Relaxed structures from a DFT study of the Ga vacancy at the Ga core of the 90° Shockley partial in GaAs (F-43m)

They can include metastable forms and reference structures, such as a clean host or a free molecule. Learned potentials proposed many of the starting structures, and made any amorphous part.

The defect in the dipole's cell (As288Ga287, charge -2, net moment 1 μB), relaxed in r2SCAN:
575
Lattice="19.6274 -19.6999 0.0151 21.968 19.6999 -0.0305 0 0 16.0337" pbc="T T T"
As 15.686 -13.536 0.013
Ga 18.01 -12.718 0.01
As 10.98 -10.257 0.02
As 17.971 -10.254 0.01
Ga 20.291 -9.44 0.005
As 20.32 -6.978 0.009
As 27.199 -6.989 -0.003
Ga 22.636 -6.152 0.002
Ga 29.504 -6.197 0.011
Ga 8.599 -6.118 0.013
Ga 15.695 -6.141 0.004
As 8.506 -3.668 0.001
As 15.816 -3.682 -0.002
As 22.754 -3.69 0
As 29.562 -3.741 -0.002
Ga 18.174 -2.868 0.004
As 18.505 -0.421 0.002
Ga 1.222 0.415 0.001
Ga 7.812 0.394 -0.001
As 35.457 2.822 0.008
As 21.13 2.874 -0.002
As 14.355 3.006 0.009
Ga 23.465 3.71 -0.009
Ga 37.772 3.704 -0.008
Ga 16.635 3.76 0.01
As 30.603 6.1 0.02
As 16.706 6.195 0.009
As 23.577 6.165 -0.004
Ga 12.125 6.987 -0.011
Ga 19 7.001 0.001
Ga 25.911 6.978 -0.003
Ga 32.942 6.954 -0.002
As 12.129 9.417 -0.012
As 19.022 9.448 0.003
As 25.947 9.438 -0.005
Ga 14.425 10.213 0.023
Ga 21.322 10.273 -0.005
Ga 28.274 10.264 0.003
As 21.291 12.726 -0.007
As 28.249 12.726 -0.012
Ga 16.688 13.475 -0.01
Ga 23.597 13.555 -0.014
As 23.502 16.009 -0.018
Ga 18.859 16.802 -0.017
Ga 30.596 3.611 0.063
As 14.403 12.651 0.057
Ga 31.877 -3.012 0.184
Ga 13.872 0.626 0.308
As 32.439 -0.623 0.674
Ga 11.656 0.618 1.403
As 34.714 -0.608 1.759
As 12.252 -3.588 1.879
As 28.766 -0.472 1.919
Ga 24.311 0.427 1.929
As 10.969 2.941 1.932
As 16.998 -16.821 2.016
Ga 19.308 -15.997 2.009
As 19.178 -13.54 2.011
As 26.04 -13.503 1.989
Ga 14.476 -12.752 2.018
Ga 21.486 -12.725 2.002
As 14.466 -10.267 2.012
As 21.44 -10.266 2.007
As 28.3 -10.252 1.993
Ga 30.609 -9.504 2.002
Ga 9.819 -9.395 2.03
Ga 16.801 -9.438 2.017
Ga 23.741 -9.436 2.003
As 30.602 -7.078 2.003
As 16.835 -6.966 2.023
As 23.763 -6.981 2.005
As 9.829 -6.906 2.015
Ga 19.171 -6.154 2.014
Ga 26.068 -6.173 1.997
Ga 12.179 -6.068 1.956
As 5.038 -3.67 2.021
As 19.293 -3.691 2.019
As 26.157 -3.715 1.991
Ga 35.106 -3.026 2.007
Ga 21.63 -2.856 2.001
Ga 28.464 -2.93 1.996
Ga 14.684 -2.815 1.993
As 21.951 -0.407 1.985
Ga 4.671 0.411 2.049
Ga 17.492 0.414 2.043
Ga 39.305 0.425 1.973
As 4.244 2.863 1.998
As 17.71 2.873 2.013
As 24.629 2.873 1.984
Ga 34.163 3.563 2.007
Ga 20.012 3.705 2.008
Ga 27.008 3.665 1.989
Ga 6.494 3.754 1.952
Ga 13.208 3.831 1.987
As 27.086 6.136 1.994
As 34.104 6.067 1.995
As 13.268 6.248 2.01
As 20.123 6.16 2.006
Ga 29.437 6.943 2.03
Ga 8.693 7.017 1.957
Ga 15.571 6.994 2.014
Ga 22.433 6.991 2.003
As 15.579 9.428 2.024
As 22.471 9.448 2.002
As 29.462 9.429 2.008
Ga 17.868 10.253 2.009
Ga 24.788 10.275 2
As 17.831 12.699 2.009
As 24.766 12.733 1.996
Ga 20.12 13.532 1.997
Ga 27.087 13.573 1.998
As 20.014 15.984 1.989
Ga 22.299 16.822 1.978
As 22.007 19.281 1.953
Ga 32.889 -6.3 2.103
Ga 7.361 -2.794 2.05
As 15.208 -0.403 2.081
As 31.706 2.766 2.117
As 32.854 -3.872 2.209
As 7.052 -0.34 2.189
Ga 31.025 0.384 2.389
As 11.769 -0.374 3.69
Ga 11.183 -2.766 3.928
As 38.092 -0.428 3.918
Ga 27.64 0.395 3.895
Ga 35.699 0.403 3.923
As 20.445 -16.83 4.021
Ga 22.739 -16.005 4.019
As 22.618 -13.551 4.013
As 15.68 -13.549 4.019
Ga 18.005 -12.727 4.015
Ga 24.907 -12.725 4.009
As 10.983 -10.272 4.026
As 17.97 -10.264 4.016
As 24.858 -10.276 4.009
Ga 27.152 -9.476 4.001
Ga 13.306 -9.398 4.012
Ga 20.29 -9.446 4.012
As 20.32 -6.985 4.013
As 27.15 -7.043 4.004
As 13.324 -6.91 3.995
Ga 29.46 -6.333 4.006
Ga 22.633 -6.155 4.007
Ga 15.677 -6.114 4.029
Ga 8.677 -6.008 4.025
As 29.452 -3.919 3.985
As 36.226 -3.754 4.041
As 22.745 -3.697 4.003
As 15.775 -3.646 4.044
As 8.701 -3.502 4.025
Ga 3.793 -2.88 4.013
Ga 25.061 -2.876 3.992
Ga 18.153 -2.85 4.026
As 3.444 -0.428 3.992
As 25.331 -0.422 3.97
Ga 1.129 0.411 3.991
Ga 20.857 0.423 4.028
As 28.145 2.822 4.016
As 14.281 2.871 3.972
As 21.146 2.874 4.008
As 35.422 2.851 4
As 7.567 3.005 3.99
Ga 16.573 3.688 4.011
Ga 23.481 3.703 3.996
Ga 37.763 3.69 3.983
Ga 9.845 3.808 3.95
As 16.676 6.144 4.017
As 9.839 6.24 3.952
As 23.593 6.165 4
Ga 32.944 6.936 4.009
Ga 12.128 7.021 4.011
Ga 18.974 6.969 4.01
Ga 25.927 6.986 3.998
As 12.125 9.447 4.01
As 19.005 9.422 4.011
As 25.97 9.455 3.999
Ga 14.434 10.201 4.036
Ga 21.305 10.256 4.006
Ga 28.303 10.3 4.006
As 21.27 12.709 4.003
As 28.308 12.782 3.997
Ga 16.682 13.497 4.021
Ga 23.574 13.534 3.996
As 23.46 15.986 3.988
Ga 18.849 16.819 3.986
As 18.509 -0.405 4.09
Ga 14.06 0.394 4.075
Ga 30.572 3.61 4.114
As 30.594 6.096 4.061
As 14.418 12.627 4.07
Ga 31.667 -3.045 4.208
Ga 8.077 0.619 4.266
As 31.142 -0.64 4.68
Ga 10.292 0.602 5.352
As 28.853 -0.631 5.748
As 10.934 2.925 5.921
As 16.963 -16.83 6.026
Ga 19.28 -16.007 6.027
As 19.162 -13.548 6.024
As 26.036 -13.51 6.026
Ga 14.512 -12.711 6.027
Ga 21.472 -12.733 6.023
As 21.427 -10.273 6.02
As 28.3 -10.26 6.005
As 14.484 -10.239 6.015
Ga 30.601 -9.482 6.029
Ga 9.82 -9.401 6.029
Ga 16.816 -9.429 6.021
Ga 23.728 -9.448 6.014
As 30.595 -7.055 6.033
As 16.848 -6.967 6.02
As 23.745 -6.995 6.014
As 9.827 -6.913 6.027
Ga 19.181 -6.154 6.019
Ga 26.05 -6.205 6.011
Ga 12.17 -6.058 6.016
As 26.112 -3.757 6.003
As 5.002 -3.703 6.012
As 19.303 -3.696 6.02
As 12.223 -3.572 6.021
Ga 28.413 -3.034 5.972
Ga 21.639 -2.863 6.013
Ga 35.059 -2.918 6.03
Ga 7.309 -2.813 6.006
As 34.759 -0.46 5.975
As 6.75 -0.406 6.037
As 21.962 -0.415 6.028
Ga 4.469 0.399 6.031
Ga 24.286 0.435 5.999
Ga 39.242 0.411 5.951
As 4.234 2.867 6.01
As 17.686 2.866 6.021
As 24.612 2.88 6.008
Ga 6.499 3.746 6.036
Ga 13.218 3.716 5.982
Ga 20.003 3.69 6.01
Ga 26.975 3.692 5.997
Ga 34.239 3.677 6.043
As 20.116 6.149 6.012
As 34.157 6.143 6.013
As 13.251 6.166 5.998
As 27.076 6.154 6.01
Ga 8.696 7.002 5.973
Ga 15.546 6.965 6.022
Ga 22.43 6.977 6.005
Ga 29.423 6.967 6.043
As 15.568 9.407 6.039
As 22.466 9.434 6.007
As 29.457 9.444 6.019
Ga 17.86 10.236 6.015
Ga 24.783 10.257 6.003
As 17.828 12.682 6.018
As 24.751 12.713 5.998
Ga 20.11 13.535 6.005
Ga 27.068 13.547 5.995
As 20.001 15.99 5.996
Ga 22.286 16.824 5.99
As 21.969 19.282 5.962
Ga 32.89 -6.283 6.081
As 32.85 -3.857 6.147
Ga 14.627 -2.786 6.069
Ga 17.309 0.421 6.089
As 31.901 2.83 6.122
As 14.919 -0.335 6.229
Ga 32.475 0.432 6.402
As 10.132 -0.399 7.641
Ga 10.794 -2.769 7.916
As 25.488 -0.423 7.936
Ga 27.889 0.409 7.882
Ga 9.826 3.762 7.922
As 20.445 -16.832 8.029
Ga 22.746 -16.014 8.043
As 22.624 -13.552 8.024
As 15.683 -13.542 8.034
Ga 18.005 -12.721 8.034
Ga 24.906 -12.696 8.027
As 10.981 -10.262 8.039
As 17.968 -10.257 8.03
As 24.868 -10.249 8.019
Ga 27.169 -9.455 8.012
Ga 13.311 -9.416 8.024
Ga 20.288 -9.441 8.027
As 20.318 -6.979 8.028
As 27.179 -7.01 8.017
As 13.345 -6.938 8.006
Ga 22.634 -6.153 8.021
Ga 29.479 -6.226 8.032
Ga 8.593 -6.113 8.027
Ga 15.694 -6.14 8.028
As 29.516 -3.785 8.013
As 36.209 -3.761 8.024
As 8.494 -3.666 8.028
As 15.811 -3.681 8.032
As 22.752 -3.692 8.02
Ga 3.809 -2.865 8.03
Ga 18.17 -2.869 8.03
Ga 25.073 -2.865 8.008
As 18.493 -0.421 8.049
As 38.212 -0.432 7.991
Ga 1.123 0.406 8.026
Ga 20.823 0.421 8.017
Ga 35.883 0.352 8
As 28.185 2.85 7.975
As 35.445 2.812 8.029
As 7.6 2.854 8.012
As 21.127 2.87 8.02
As 14.342 2.995 8.021
Ga 16.623 3.749 8.024
Ga 23.463 3.705 8.012
Ga 37.755 3.695 8.016
As 30.603 6.098 8.041
As 9.825 6.201 7.97
As 16.7 6.186 8.026
As 23.576 6.16 8.015
Ga 32.945 6.947 8.022
Ga 12.119 6.98 7.995
Ga 18.993 6.994 8.017
Ga 25.91 6.973 8.016
As 12.126 9.412 8.004
As 19.015 9.441 8.02
As 25.945 9.433 8.013
Ga 14.42 10.217 8.041
Ga 21.314 10.267 8.011
Ga 28.272 10.26 8.024
As 21.277 12.719 8.007
As 28.245 12.721 8.008
Ga 16.673 13.497 8.015
Ga 23.581 13.544 8.004
As 23.473 15.995 7.992
Ga 18.84 16.809 8.004
As 3.451 -0.418 8.071
Ga 7.803 0.339 8.092
Ga 30.596 3.61 8.088
As 14.395 12.655 8.079
Ga 31.803 -3.007 8.177
Ga 13.842 0.614 8.31
As 32.288 -0.656 8.574
Ga 11.56 0.668 9.282
As 12.204 -3.543 9.899
As 34.685 -0.522 9.927
As 10.955 2.97 9.913
As 16.991 -16.827 10.038
Ga 19.299 -16.002 10.037
As 19.178 -13.544 10.032
As 26.045 -13.526 10.009
Ga 14.474 -12.754 10.04
Ga 21.486 -12.729 10.031
As 14.466 -10.268 10.031
As 21.438 -10.269 10.027
As 28.306 -10.266 10.011
Ga 30.61 -9.503 10.02
Ga 9.818 -9.391 10.044
Ga 16.801 -9.438 10.037
Ga 23.738 -9.438 10.025
As 30.606 -7.076 10.02
As 16.834 -6.967 10.043
As 23.759 -6.984 10.024
As 9.822 -6.903 10.029
Ga 19.171 -6.156 10.034
Ga 26.064 -6.179 10.018
Ga 12.161 -6.036 9.973
As 5.025 -3.675 10.033
As 19.294 -3.693 10.041
As 26.151 -3.722 10.014
Ga 21.631 -2.859 10.022
Ga 28.455 -2.936 10.016
Ga 35.107 -2.92 10.04
Ga 14.644 -2.818 10.015
Ga 7.306 -2.685 10.022
As 28.746 -0.478 9.962
As 21.953 -0.41 10.009
Ga 4.737 0.382 10.029
Ga 24.314 0.424 9.95
Ga 39.309 0.416 10.005
As 4.278 2.85 10.006
As 17.691 2.867 10.033
As 24.63 2.871 10.004
Ga 34.176 3.549 10.039
Ga 20 3.697 10.027
Ga 27.009 3.664 10.008
Ga 13.195 3.839 9.989
As 27.087 6.135 10.013
As 34.105 6.058 10.019
As 20.115 6.153 10.022
As 13.262 6.252 10.021
Ga 8.693 6.998 9.982
Ga 15.565 6.995 10.029
Ga 22.426 6.986 10.019
As 15.576 9.429 10.04
As 22.465 9.442 10.017
As 29.462 9.427 10.028
Ga 17.864 10.254 10.024
Ga 24.781 10.271 10.015
As 17.828 12.7 10.022
As 24.758 12.727 10.01
Ga 20.116 13.533 10.014
Ga 27.075 13.576 10.013
As 20.011 15.982 10.003
Ga 22.294 16.82 9.999
As 22.001 19.277 10.007
Ga 32.884 -6.259 10.119
As 15.124 -0.4 10.125
Ga 17.433 0.412 10.079
As 31.716 2.748 10.131
Ga 6.558 3.722 10.074
Ga 29.439 6.94 10.052
As 32.858 -3.831 10.2
As 7.099 -0.265 10.298
Ga 31.022 0.362 10.369
As 11.523 -0.328 11.695
Ga 27.629 0.4 11.922
Ga 35.84 0.4 11.905
Ga 9.717 3.72 11.915
As 20.464 -16.832 12.036
Ga 22.77 -16.028 12.026
As 22.633 -13.564 12.029
As 15.689 -13.544 12.037
Ga 18.011 -12.723 12.034
Ga 24.919 -12.725 12.02
As 10.979 -10.268 12.042
As 17.974 -10.262 12.034
As 24.863 -10.275 12.025
Ga 27.158 -9.48 12.016
Ga 13.302 -9.391 12.024
Ga 20.293 -9.446 12.031
As 20.323 -6.986 12.032
As 27.155 -7.045 12.021
As 13.316 -6.9 12.004
Ga 29.463 -6.327 12.02
Ga 22.634 -6.155 12.026
Ga 15.671 -6.113 12.045
Ga 8.662 -5.992 12.032
As 29.462 -3.914 12.003
As 36.241 -3.751 12.038
As 22.748 -3.699 12.023
As 8.637 -3.509 12.017
Ga 3.807 -2.856 12.029
Ga 18.143 -2.852 12.041
Ga 25.063 -2.878 12.015
Ga 11.073 -2.766 11.952
As 3.524 -0.405 12.02
As 25.327 -0.424 11.995
As 38.196 -0.427 11.999
Ga 1.199 0.413 12.02
Ga 20.843 0.422 12.042
As 7.58 2.666 11.988
As 28.147 2.823 12.034
As 35.447 2.844 12.033
As 14.246 2.877 11.987
As 21.141 2.872 12.024
Ga 16.555 3.682 12.03
Ga 23.477 3.703 12.011
Ga 37.769 3.696 12.007
As 16.667 6.14 12.032
As 9.832 6.178 11.97
As 23.589 6.164 12.016
Ga 32.945 6.937 12.024
Ga 12.107 7.004 12.022
Ga 18.969 6.966 12.025
Ga 25.923 6.987 12.014
As 12.12 9.437 12.026
As 19.005 9.419 12.023
As 25.966 9.456 12.014
Ga 14.426 10.206 12.049
Ga 21.305 10.257 12.021
Ga 28.298 10.302 12.022
As 21.275 12.711 12.017
As 28.303 12.78 12.009
Ga 16.685 13.503 12.033
Ga 23.579 13.542 12.012
As 23.475 15.994 12.003
Ga 18.869 16.819 12.011
As 15.762 -3.644 12.057
As 18.489 -0.406 12.104
Ga 13.913 0.411 12.09
Ga 30.582 3.592 12.126
As 30.599 6.084 12.08
As 14.417 12.637 12.079
Ga 31.68 -3.037 12.211
As 31.176 -0.633 12.719
As 28.87 -0.617 13.761
As 7.121 -0.261 13.836
Ga 10.704 0.638 13.753
As 34.834 -0.464 13.939
Ga 6.573 3.728 13.909
As 16.986 -16.826 14.046
Ga 19.3 -16.004 14.038
As 19.175 -13.545 14.04
As 26.052 -13.521 14.029
Ga 14.514 -12.707 14.038
Ga 21.486 -12.734 14.03
As 21.435 -10.273 14.036
As 28.311 -10.262 14.019
As 14.484 -10.238 14.026
Ga 30.607 -9.476 14.044
Ga 9.816 -9.395 14.044
Ga 16.816 -9.429 14.035
Ga 23.735 -9.443 14.027
As 16.849 -6.967 14.032
As 23.753 -6.991 14.031
As 30.605 -7.046 14.048
As 9.818 -6.908 14.036
Ga 19.181 -6.155 14.034
Ga 26.058 -6.199 14.025
Ga 12.161 -6.06 14.027
As 26.129 -3.752 14.023
As 5.041 -3.669 14.023
As 19.303 -3.698 14.031
As 12.207 -3.571 14.014
Ga 28.431 -3.017 13.987
Ga 21.638 -2.864 14.028
Ga 35.092 -2.927 14.028
Ga 7.332 -2.697 14.031
As 21.961 -0.416 14.036
Ga 4.747 0.399 13.99
Ga 24.279 0.439 14.012
Ga 39.342 0.422 13.987
As 4.292 2.86 14.011
As 17.678 2.867 14.036
As 24.612 2.883 14.022
As 10.914 3.027 13.953
Ga 13.239 3.748 14.011
Ga 19.999 3.692 14.024
Ga 26.975 3.697 14.009
As 34.159 6.149 14.03
As 13.251 6.187 14.017
As 20.115 6.152 14.027
As 27.075 6.158 14.025
Ga 8.701 6.996 13.976
Ga 15.551 6.974 14.037
Ga 22.43 6.982 14.02
As 22.47 9.441 14.022
As 29.455 9.444 14.032
Ga 17.866 10.235 14.028
Ga 24.787 10.269 14.018
As 17.84 12.679 14.024
As 24.766 12.729 14.013
Ga 20.123 13.533 14.023
Ga 27.085 13.578 14.006
As 20.025 15.986 14.016
Ga 22.312 16.826 14.011
As 22.051 19.287 13.999
Ga 32.9 -6.274 14.096
Ga 14.611 -2.782 14.079
Ga 17.279 0.423 14.094
As 31.921 2.816 14.147
Ga 34.255 3.684 14.051
Ga 29.424 6.967 14.055
As 15.571 9.414 14.05
As 32.873 -3.842 14.156
As 14.87 -0.324 14.221
Ga 32.587 0.429 14.412
As 10.166 -0.446 15.851
As 25.484 -0.419 15.948
Ga 27.882 0.414 15.886
Ga 35.943 0.38 15.919
As 20.468 -16.83 16.04
Ga 22.767 -16.014 16.015
As 22.637 -13.55 16.035
Ga 24.917 -12.691 16.018
As 24.879 -10.241 16.031
Ga 13.313 -9.421 16.034
Ga 27.18 -9.439 16.02
As 13.349 -6.947 16.011
As 36.232 -3.785 16.021
Ga 25.075 -2.862 16.019
Ga 3.845 -2.85 16.032
Ga 10.832 -2.839 15.958
As 3.585 -0.393 16.028
As 38.249 -0.434 15.993
Ga 20.829 0.425 16.018
As 7.6 2.888 15.996
As 28.183 2.854 15.988
Ga 9.834 3.779 16.007
As 9.829 6.214 15.992
